Relaxed structures: R32 Ni3Se2(10-11) on I4/mmm Ca4Bi2O(001)

5 cells of Ni3Se2(10-11) on 4 of Ca4Bi2O(001), with [2-31-1] along [010]; the film is strained by +1.4% and +0.2% in the plane and −0.7% along its normal. The learned potential PET-MAD placed the film on the substrate, for up to three pairs of terminations. DFT then relaxed up to 6 Å on each side of the interface, with the rest of the substrate held and the rest of the film rigid, and the same atoms of each slab alone.

The interface (24 Bi, 48 Ca, 45 Ni, 12 O and 30 Se atoms), relaxed in r2SCAN+rVV10:
159
Lattice="9.4436 0 0 0 9.4436 0 0 0 48" pbc="T T F"
Ca 4.719 0 6.714
Ca 9.441 0 6.714
Ca 4.719 4.722 6.714
Ca 9.441 4.722 6.714
Bi 2.355 2.361 6.857
Bi 7.077 2.361 6.857
Bi 2.355 7.083 6.857
Bi 7.077 7.083 6.857
Ca 2.358 -0.001 9.239
Ca 7.08 -0.001 9.239
Ca 0 2.36 9.24
Ca 4.721 2.36 9.24
Ca 2.358 4.721 9.239
O 4.721 4.72 9.175
Ca 7.08 4.721 9.239
O 9.442 4.72 9.175
Ca 0 7.082 9.24
Ca 4.721 7.082 9.24
O 4.721 9.442 9.175
O 9.442 9.442 9.175
Bi 2.361 2.361 11.558
Bi 7.083 2.361 11.558
Bi 2.361 7.083 11.558
Bi 7.083 7.083 11.558
Ca 0 0 11.93
Ca 4.722 0 11.93
Ca 0 4.722 11.93
Ca 4.722 4.722 11.93
Ca 2.361 2.361 14.787
Ca 7.083 2.361 14.787
Ca 2.361 7.083 14.787
Ca 7.083 7.083 14.787
Bi 0 0 15.159
Bi 4.722 0 15.159
Bi 0 4.722 15.159
Bi 4.722 4.722 15.159
Ca 2.361 0 17.475
Ca 7.083 0 17.475
Ca 0 2.361 17.475
O 2.361 2.361 17.475
Ca 4.722 2.361 17.475
O 7.083 2.361 17.475
Ca 2.361 4.722 17.475
Ca 7.083 4.722 17.475
Ca 0 7.083 17.475
O 2.361 7.083 17.475
Ca 4.722 7.083 17.475
O 7.083 7.083 17.475
Bi 0 0 19.791
Bi 4.722 0 19.791
Bi 0 4.722 19.791
Bi 4.722 4.722 19.791
Ca 2.361 2.361 20.163
Ca 7.083 2.361 20.163
Ca 2.361 7.083 20.163
Ca 7.083 7.083 20.163
Ca 0 0 23.02
Ca 4.722 0 23.02
Ca 0 4.722 23.02
Ca 4.722 4.722 23.02
Bi 2.361 2.361 23.392
Bi 7.083 2.361 23.392
Bi 2.361 7.083 23.392
Bi 7.083 7.083 23.392
O 4.718 4.728 25.391
O 4.718 0.015 25.564
Ca 4.77 7.074 25.65
Ca 2.378 9.432 25.621
Ca 7.062 0.008 25.675
Ca 4.718 2.394 25.658
Ca 9.393 2.357 25.69
Ca 2.402 4.718 25.697
Ca 7.035 4.729 25.709
O 9.441 4.715 25.729
Ca 9.437 7.066 25.658
O 0.005 9.431 25.676
Bi 2.544 7.063 27.935
Bi 2.243 2.283 27.979
Bi 6.938 2.385 28.03
Bi 7.14 7.168 28.03
Ca 4.67 0.097 28.329
Ca 9.416 4.739 28.313
Ca 0.043 9.32 28.251
Ca 4.785 4.852 28.878
Ni 1.861 1.267 30.624
Ni 5.806 2.697 30.734
Ni 3.491 6.781 30.697
Se 8.93 0.92 30.785
Se 3.478 2.889 30.845
Se 7.071 4.678 30.797
Se 1.172 6.499 30.783
Se 5.184 8.438 30.839
Ni 7.527 8.356 30.751
Ni 9.298 4.68 31.102
Ni 0.444 8.48 31.744
Ni 4.239 0.911 31.787
Ni 2.301 4.713 31.819
Ni 6.068 6.531 31.82
Ni 8.04 2.756 31.931
Se 2.304 0.002 32.818
Se 4.166 5.67 32.84
Ni 8.024 0.404 32.883
Se 6.125 1.814 32.911
Ni 2.411 2.352 32.867
Ni 6.12 4.211 32.871
Se 7.987 7.498 32.891
Ni 4.192 8.033 32.885
Se 0.511 3.668 33.024
Ni 0.455 6.159 32.981
Ni 1.909 0.974 34.946
Se 8.992 0.994 34.936
Se 3.351 2.9 34.943
Se 7.095 4.792 34.925
Se 5.206 8.566 34.934
Ni 5.691 2.867 34.966
Ni 0.01 4.762 34.999
Ni 3.794 6.647 34.963
Se 1.456 6.696 34.966
Ni 7.558 8.529 34.964
Ni 4.246 0.991 35.998
Ni 8.023 2.88 35.998
Ni 2.357 4.769 35.998
Ni 6.135 6.657 35.998
Ni 0.468 8.546 35.998
Ni 8.046 0.514 37.033
Ni 2.379 2.403 37.033
Ni 6.157 4.292 37.033
Ni 0.491 6.18 37.033
Ni 4.268 8.069 37.033
Se 2.364 0.003 37.055
Se 6.141 1.892 37.055
Se 0.475 3.78 37.055
Se 4.252 5.669 37.055
Se 8.03 7.558 37.055
Ni 1.926 0.992 39.093
Se 9.005 1.109 39.075
Ni 5.703 2.88 39.093
Se 3.338 2.997 39.075
Ni 0.037 4.769 39.093
Se 7.116 4.886 39.075
Ni 3.814 6.658 39.093
Se 1.45 6.775 39.075
Ni 7.592 8.546 39.093
Se 5.227 8.663 39.075
Ni 4.238 1.112 40.181
Ni 8.016 3 40.181
Ni 2.349 4.889 40.181
Ni 6.127 6.778 40.181
Ni 0.461 8.666 40.181
Ni 7.864 0.633 41.004
Ni 2.198 2.522 41.004
Ni 5.975 4.41 41.004
Ni 0.309 6.299 41.004
Ni 4.087 8.188 41.004
Se 2.339 0.21 41.317
Se 6.116 2.099 41.317
Se 0.45 3.987 41.317
Se 4.228 5.876 41.317
Se 8.005 7.765 41.317

The strained slab of R32 Ni3Se2(10-11) alone (45 Ni and 30 Se atoms), relaxed in r2SCAN+rVV10:
75
Lattice="9.4436 0 0 0 9.4436 0 0 0 24" pbc="T T F"
Se 8.846 0.851 6.701
Se 3.18 2.74 6.701
Se 6.958 4.628 6.701
Se 1.292 6.517 6.701
Se 5.069 8.406 6.701
Ni 1.699 0.954 6.979
Ni 5.476 2.843 6.979
Ni 9.254 4.731 6.979
Ni 3.587 6.62 6.979
Ni 7.365 8.509 6.979
Ni 4.161 0.878 7.816
Ni 7.939 2.767 7.816
Ni 2.273 4.655 7.816
Ni 6.05 6.544 7.816
Ni 0.384 8.433 7.816
Ni 8.019 0.458 8.896
Se 6.085 1.793 8.93
Ni 2.353 2.346 8.896
Se 0.419 3.682 8.93
Ni 6.131 4.235 8.896
Se 4.196 5.571 8.93
Ni 0.465 6.124 8.896
Se 7.974 7.459 8.93
Ni 4.242 8.013 8.895
Se 2.307 9.348 8.93
Se 8.985 0.999 10.942
Se 3.319 2.888 10.942
Se 7.097 4.777 10.942
Se 1.43 6.666 10.942
Se 5.208 8.554 10.942
Ni 1.896 0.966 10.969
Ni 5.673 2.855 10.969
Ni 0.007 4.744 10.969
Ni 3.785 6.633 10.969
Ni 7.562 8.521 10.969
Ni 4.233 0.977 12.002
Ni 8.011 2.866 12.002
Ni 2.345 4.755 12.002
Ni 6.122 6.643 12.002
Ni 0.456 8.532 12.002
Ni 8.033 0.5 13.038
Ni 2.367 2.389 13.038
Ni 6.144 4.277 13.038
Ni 0.478 6.166 13.038
Ni 4.256 8.055 13.038
Se 6.128 1.877 13.059
Se 0.462 3.766 13.059
Se 4.24 5.655 13.059
Se 8.017 7.544 13.059
Se 2.351 9.432 13.059
Ni 1.913 0.977 15.097
Se 8.992 1.094 15.079
Ni 5.691 2.866 15.097
Se 3.326 2.983 15.079
Ni 0.024 4.755 15.097
Se 7.103 4.872 15.079
Ni 3.802 6.644 15.097
Se 1.437 6.761 15.079
Ni 7.579 8.532 15.097
Se 5.215 8.649 15.079
Ni 4.226 1.097 16.185
Ni 8.003 2.986 16.185
Ni 2.337 4.875 16.185
Ni 6.114 6.764 16.185
Ni 0.448 8.652 16.185
Ni 7.852 0.619 17.008
Ni 2.185 2.507 17.008
Ni 5.963 4.396 17.008
Ni 0.297 6.285 17.008
Ni 4.074 8.174 17.008
Se 2.326 0.196 17.321
Se 6.104 2.085 17.321
Se 0.438 3.973 17.321
Se 4.215 5.862 17.321
Se 7.993 7.751 17.321
